Relaxed surfaces of Au9Sn (C2/m)

Miller indices refer to the conventional cell with roughly a = 9.7 Å, b = 4.2 Å, c = 9.2 Å, beta = 90.7°. A slab's termination, or an adsorbate's site, needn't be the most stable one. Unless it was free, the lattice is the bulk crystal's, which may come from another functional.

A (31-1) slab with H added as an adsorbate (36 Au, 1 H and 4 Sn atoms), relaxed in r2SCAN with the first 20 atoms held:
41
Lattice="7.834 0 0 -3.1934 9.6096 0 0 0 21.5265" pbc="T T F"
Sn -1.456 4.949 5.692
Au 1.332 5.929 5.811
Au 4.1 6.898 5.815
Au 0.054 0.117 5.945
Au 0.662 2.92 5.939
Au 3.43 3.922 5.883
Au -0.861 7.884 5.891
Au 1.894 8.804 5.92
Au 2.869 1.082 5.969
Au 5.648 2.051 5.988
Sn 2.933 5.554 8.226
Au -2.056 6.492 8.197
Au 4.507 0.77 8.343
Au 0.042 4.584 8.28
Au 0.753 7.483 8.337
Au 3.546 8.454 8.305
Au -1.503 9.374 8.329
Au -0.534 1.718 8.354
Au 2.266 2.645 8.368
Au 5.093 3.665 8.391
Au -2.667 8.086 10.634
Au 0.158 9.089 10.649
Au 6.146 0.454 10.682
Au 1.109 1.373 10.665
Au 3.941 2.378 10.704
Au 6.714 3.313 10.717
Au 1.725 4.26 10.694
Au 2.389 7.163 10.711
Au 4.518 5.262 10.841
Sn -0.5 6.166 10.76
Au -0.028 0.11 13.049
Au 2.73 1.019 13.013
Au 5.633 2.001 13.142
Au 0.565 2.954 13.079
Au -0.975 7.778 13.132
Au 1.763 8.847 13.072
Au 3.253 3.878 13.194
Au 1.175 5.851 13.19
Au -1.565 4.955 13.336
Sn 3.921 6.904 13.274
H 5.029 3.604 13.84

A (31-1) slab with H added as an adsorbate (36 Au, 1 H and 4 Sn atoms), relaxed in r2SCAN with the first 20 atoms held:
41
Lattice="7.834 0 0 -3.1934 9.6096 0 0 0 21.5265" pbc="T T F"
Sn -1.456 4.949 5.692
Au 1.332 5.929 5.811
Au 4.1 6.898 5.815
Au 0.054 0.117 5.945
Au 0.662 2.92 5.939
Au 3.43 3.922 5.883
Au -0.861 7.884 5.891
Au 1.894 8.804 5.92
Au 2.869 1.082 5.969
Au 5.648 2.051 5.988
Sn 2.933 5.554 8.226
Au -2.056 6.492 8.197
Au 4.507 0.77 8.343
Au 0.042 4.584 8.28
Au 0.753 7.483 8.337
Au 3.546 8.454 8.305
Au -1.503 9.374 8.329
Au -0.534 1.718 8.354
Au 2.266 2.645 8.368
Au 5.093 3.665 8.391
Au -2.659 8.007 10.615
Au 6.194 0.443 10.655
Au 1.108 1.315 10.663
Au 3.888 2.36 10.678
Au 1.579 4.225 10.738
Sn -0.538 6.162 10.672
Au 0.179 9.075 10.675
Au 6.654 3.336 10.778
Au 4.382 5.237 10.844
Au 2.302 7.135 10.757
Au 4.695 9.394 13.018
Au 2.733 0.95 13.069
Au 5.454 2.129 13.087
Au 0.413 2.607 13.113
Au 1.908 8.975 13.069
Au 3.113 3.746 13.176
Au -0.714 7.772 13.163
Au 5.814 4.918 13.347
Sn 3.446 6.625 13.331
Au 0.884 5.382 13.462
H -0.792 6.125 14.032

A (31-1) slab with H added as an adsorbate (36 Au, 1 H and 4 Sn atoms), relaxed in r2SCAN with the first 20 atoms held:
41
Lattice="7.834 0 0 -3.1934 9.6096 0 0 0 21.5265" pbc="T T F"
Sn -1.456 4.949 5.692
Au 1.332 5.929 5.811
Au 4.1 6.898 5.815
Au 0.054 0.117 5.945
Au 0.662 2.92 5.939
Au 3.43 3.922 5.883
Au -0.861 7.884 5.891
Au 1.894 8.804 5.92
Au 2.869 1.082 5.969
Au 5.648 2.051 5.988
Sn 2.933 5.554 8.226
Au -2.056 6.492 8.197
Au 4.507 0.77 8.343
Au 0.042 4.584 8.28
Au 0.753 7.483 8.337
Au 3.546 8.454 8.305
Au -1.503 9.374 8.329
Au -0.534 1.718 8.354
Au 2.266 2.645 8.368
Au 5.093 3.665 8.391
Au -2.647 8.036 10.608
Au 0.204 9.089 10.636
Au 6.173 0.4 10.655
Au 1.129 1.369 10.67
Au 3.905 2.381 10.726
Au 6.691 3.302 10.717
Au 1.67 4.263 10.681
Sn -0.486 6.157 10.796
Au 2.347 7.11 10.788
Au 4.436 5.225 10.876
Au 0.023 0.108 13.013
Au 2.778 0.947 13.041
Au 5.534 2.011 13.075
Au 0.449 2.888 13.072
Au -0.868 7.763 13.146
Au 1.86 8.794 13.1
Au 3.225 3.733 13.219
Au 6.097 4.831 13.225
Sn 4.099 6.977 13.256
Au 1.031 5.767 13.434
H 2.296 4.841 14.245

A (31-1) slab with CO added as an adsorbate (36 Au, 1 C, 1 O and 4 Sn atoms), relaxed in r2SCAN with the first 20 atoms held:
42
Lattice="7.834 0 0 -3.1934 9.6096 0 0 0 21.5265" pbc="T T F"
Sn -1.456 4.949 5.692
Au 1.332 5.929 5.811
Au 4.1 6.898 5.815
Au 0.054 0.117 5.945
Au 0.662 2.92 5.939
Au 3.43 3.922 5.883
Au -0.861 7.884 5.891
Au 1.894 8.804 5.92
Au 2.869 1.082 5.969
Au 5.648 2.051 5.988
Sn 2.933 5.554 8.226
Au -2.056 6.492 8.197
Au 4.507 0.77 8.343
Au 0.042 4.584 8.28
Au 0.753 7.483 8.337
Au 3.546 8.454 8.305
Au -1.503 9.374 8.329
Au -0.534 1.718 8.354
Au 2.266 2.645 8.368
Au 5.093 3.665 8.391
Au -2.642 7.999 10.55
Au 0.19 9.081 10.648
Au 6.213 0.448 10.671
Au 1.089 1.344 10.718
Au 3.954 2.36 10.731
Au 6.687 3.31 10.749
Au 1.582 4.191 10.706
Au 2.321 7.121 10.736
Au 4.385 5.208 10.8
Sn -0.539 6.142 10.895
Au 2.754 0.995 13.048
Au 4.736 9.28 13.001
Au 1.897 9.101 13.068
Au 5.318 2.372 13.22
Au 3.019 3.899 13.184
Au 0.49 2.559 13.314
Au 5.727 5.376 13.333
Au -0.692 7.816 13.258
Au 0.712 5.427 13.418
Sn 3.307 6.741 13.378
C 6.765 2.443 14.732
O 6.756 2.398 15.886

A (31-1) slab with CO added as an adsorbate (36 Au, 1 C, 1 O and 4 Sn atoms), relaxed in r2SCAN with the first 20 atoms held:
42
Lattice="7.834 0 0 -3.1934 9.6096 0 0 0 21.5265" pbc="T T F"
Sn -1.456 4.949 5.692
Au 1.332 5.929 5.811
Au 4.1 6.898 5.815
Au 0.054 0.117 5.945
Au 0.662 2.92 5.939
Au 3.43 3.922 5.883
Au -0.861 7.884 5.891
Au 1.894 8.804 5.92
Au 2.869 1.082 5.969
Au 5.648 2.051 5.988
Sn 2.933 5.554 8.226
Au -2.056 6.492 8.197
Au 4.507 0.77 8.343
Au 0.042 4.584 8.28
Au 0.753 7.483 8.337
Au 3.546 8.454 8.305
Au -1.503 9.374 8.329
Au -0.534 1.718 8.354
Au 2.266 2.645 8.368
Au 5.093 3.665 8.391
Au 6.135 0.422 10.64
Au -2.657 8.123 10.609
Au 1.138 1.389 10.735
Au 6.724 3.317 10.685
Au 1.723 4.277 10.654
Sn -0.438 6.212 10.701
Au 2.446 7.118 10.71
Au 0.144 9.112 10.723
Au 3.924 2.362 10.752
Au 4.599 5.287 10.785
Au 7.748 0.054 13.019
Au 5.68 2.016 13.028
Au 1.802 8.751 13.03
Au 2.723 1.051 13.087
Au 0.541 3.063 13.062
Au 3.288 4.022 13.06
Au -1.165 7.689 13.089
Au 1.028 5.913 13.233
Au 6.13 4.815 13.266
Sn 3.879 6.799 13.384
C 2.877 1.054 15.072
O 2.941 1.062 16.204

A (31-1) slab (36 Au and 4 Sn atoms), relaxed in r2SCAN with the first 20 atoms held:
40
Lattice="7.834 0 0 -3.1934 9.6096 0 0 0 21.5265" pbc="T T F"
Sn -1.456 4.949 5.692
Au 1.332 5.929 5.811
Au 4.1 6.898 5.815
Au 0.054 0.117 5.945
Au 0.662 2.92 5.939
Au 3.43 3.922 5.883
Au -0.861 7.884 5.891
Au 1.894 8.804 5.92
Au 2.869 1.082 5.969
Au 5.648 2.051 5.988
Sn 2.933 5.554 8.226
Au -2.056 6.492 8.197
Au 4.507 0.77 8.343
Au 0.042 4.584 8.28
Au 0.753 7.483 8.337
Au 3.546 8.454 8.305
Au -1.503 9.374 8.329
Au -0.534 1.718 8.354
Au 2.266 2.645 8.368
Au 5.093 3.665 8.391
Au -2.663 8.077 10.635
Au 6.159 0.416 10.663
Au 1.106 1.359 10.68
Au 3.925 2.362 10.693
Au 6.702 3.29 10.721
Au 1.673 4.259 10.668
Sn -0.512 6.189 10.732
Au 0.166 9.098 10.653
Au 4.483 5.251 10.827
Au 2.39 7.162 10.752
Au 7.795 0.062 13.045
Au 2.73 1.045 13.044
Au 5.554 2.044 13.079
Au 0.505 2.916 13.095
Au 3.255 3.861 13.105
Au -0.972 7.798 13.108
Au 1.772 8.856 13.076
Au 6.171 4.881 13.196
Au 1.117 5.806 13.171
Sn 3.895 6.82 13.337

A (31-1) slab with H added as an adsorbate (27 Au, 1 H and 3 Sn atoms), relaxed in RPBE with the first 20 atoms held:
31
Lattice="8.0192 0 0 -3.3281 9.7611 0 0 0 19.2746" pbc="T T F"
Sn 6.283 4.851 5.705
Au 5.691 1.881 5.95
Au 3.38 3.884 5.859
Au 1.253 5.897 5.857
Au 4.058 6.905 5.923
Au -1.073 7.845 5.94
Au 7.984 0.04 5.99
Au 2.833 0.979 5.972
Au 0.567 2.914 5.989
Au 1.734 8.783 5.995
Au 5.192 3.676 8.296
Au 4.545 0.718 8.387
Au 7.418 1.715 8.401
Au 2.281 2.644 8.384
Au -0.038 4.645 8.37
Sn 2.881 5.599 8.387
Au -2.218 6.553 8.404
Au 3.481 8.553 8.39
Au -1.655 9.482 8.374
Au 0.57 7.522 8.478
Au 4.03 2.437 10.745
Au 6.309 0.464 10.824
Au 1.114 1.451 10.781
Au 6.845 3.323 10.835
Au -2.754 8.299 10.78
Au 1.775 4.348 10.883
Au 4.606 5.298 10.945
Au 0 9.343 10.899
Sn -0.514 6.265 10.97
Au 2.489 7.221 11.077
H 1.763 8.951 11.513

A (31-1) slab with H added as an adsorbate (27 Au, 1 H and 3 Sn atoms), relaxed in RPBE with the first 20 atoms held:
31
Lattice="8.0192 0 0 -3.3281 9.7611 0 0 0 19.2746" pbc="T T F"
Sn 6.283 4.851 5.705
Au 5.691 1.881 5.95
Au 3.38 3.884 5.859
Au 1.253 5.897 5.857
Au 4.058 6.905 5.923
Au -1.073 7.845 5.94
Au 7.984 0.04 5.99
Au 2.833 0.979 5.972
Au 0.567 2.914 5.989
Au 1.734 8.783 5.995
Au 5.192 3.676 8.296
Au 4.545 0.718 8.387
Au 7.418 1.715 8.401
Au 2.281 2.644 8.384
Au -0.038 4.645 8.37
Sn 2.881 5.599 8.387
Au -2.218 6.553 8.404
Au 3.481 8.553 8.39
Au -1.655 9.482 8.374
Au 0.57 7.522 8.478
Au 4.049 2.572 10.732
Au 6.262 0.347 10.85
Au 1.066 1.447 10.778
Au 6.879 3.244 10.835
Au -2.697 8.339 10.819
Au 1.71 4.296 10.873
Au 2.757 7.016 10.928
Au -0.011 9.459 10.937
Au 5.032 5.343 11.024
Sn -0.28 6.448 11.045
H 1.54 9.531 11.807

A (31-1) slab with OH added as an adsorbate (27 Au, 1 H, 1 O and 3 Sn atoms), relaxed in RPBE with the first 20 atoms held:
32
Lattice="8.0192 0 0 -3.3281 9.7611 0 0 0 19.2746" pbc="T T F"
Sn 6.283 4.851 5.705
Au 5.691 1.881 5.95
Au 3.38 3.884 5.859
Au 1.253 5.897 5.857
Au 4.058 6.905 5.923
Au -1.073 7.845 5.94
Au 7.984 0.04 5.99
Au 2.833 0.979 5.972
Au 0.567 2.914 5.989
Au 1.734 8.783 5.995
Au 5.192 3.676 8.296
Au 4.545 0.718 8.387
Au 7.418 1.715 8.401
Au 2.281 2.644 8.384
Au -0.038 4.645 8.37
Sn 2.881 5.599 8.387
Au -2.218 6.553 8.404
Au 3.481 8.553 8.39
Au -1.655 9.482 8.374
Au 0.57 7.522 8.478
Au 6.271 0.431 10.775
Au 1.123 1.37 10.756
Au 4.024 2.387 10.75
Au 1.633 4.332 10.849
Au -2.763 8.185 10.786
Au 0.067 9.216 10.809
Au 6.836 3.379 10.853
Au 4.508 5.267 10.929
Au 2.351 7.284 10.885
Sn -0.569 6.274 11.616
O -0.561 6.385 13.646
H -0.227 5.574 14.067

A (31-1) slab with OH added as an adsorbate (27 Au, 1 H, 1 O and 3 Sn atoms), relaxed in RPBE with the first 20 atoms held:
32
Lattice="8.0192 0 0 -3.3281 9.7611 0 0 0 19.2746" pbc="T T F"
Sn 6.283 4.851 5.705
Au 5.691 1.881 5.95
Au 3.38 3.884 5.859
Au 1.253 5.897 5.857
Au 4.058 6.905 5.923
Au -1.073 7.845 5.94
Au 7.984 0.04 5.99
Au 2.833 0.979 5.972
Au 0.567 2.914 5.989
Au 1.734 8.783 5.995
Au 5.192 3.676 8.296
Au 4.545 0.718 8.387
Au 7.418 1.715 8.401
Au 2.281 2.644 8.384
Au -0.038 4.645 8.37
Sn 2.881 5.599 8.387
Au -2.218 6.553 8.404
Au 3.481 8.553 8.39
Au -1.655 9.482 8.374
Au 0.57 7.522 8.478
Au 4.025 2.387 10.749
Au 6.259 0.444 10.775
Au 1.126 1.371 10.757
Au 1.658 4.326 10.843
Au -2.785 8.205 10.777
Au 0.055 9.197 10.815
Au 6.842 3.389 10.856
Au 4.517 5.281 10.933
Au 2.346 7.287 10.89
Sn -0.564 6.243 11.614
O -0.542 6.173 13.646
H -0.422 7.049 14.049

A (31-1) slab (27 Au and 3 Sn atoms), relaxed in RPBE with the first 20 atoms held:
30
Lattice="8.0192 0 0 -3.3281 9.7611 0 0 0 19.2746" pbc="T T F"
Sn 6.283 4.851 5.705
Au 5.691 1.881 5.95
Au 3.38 3.884 5.859
Au 1.253 5.897 5.857
Au 4.058 6.905 5.923
Au -1.073 7.845 5.94
Au 7.984 0.04 5.99
Au 2.833 0.979 5.972
Au 0.567 2.914 5.989
Au 1.734 8.783 5.995
Au 5.192 3.676 8.296
Au 4.545 0.718 8.387
Au 7.418 1.715 8.401
Au 2.281 2.644 8.384
Au -0.038 4.645 8.37
Sn 2.881 5.599 8.387
Au -2.218 6.553 8.404
Au 3.481 8.553 8.39
Au -1.655 9.482 8.374
Au 0.57 7.522 8.478
Au 6.254 0.432 10.797
Au 1.113 1.406 10.777
Au 4.037 2.406 10.777
Au 6.839 3.319 10.833
Au -2.799 8.286 10.781
Au 0.063 9.319 10.807
Au 1.737 4.289 10.858
Au 4.558 5.276 10.92
Au 2.434 7.294 10.919
Sn -0.48 6.309 11.008
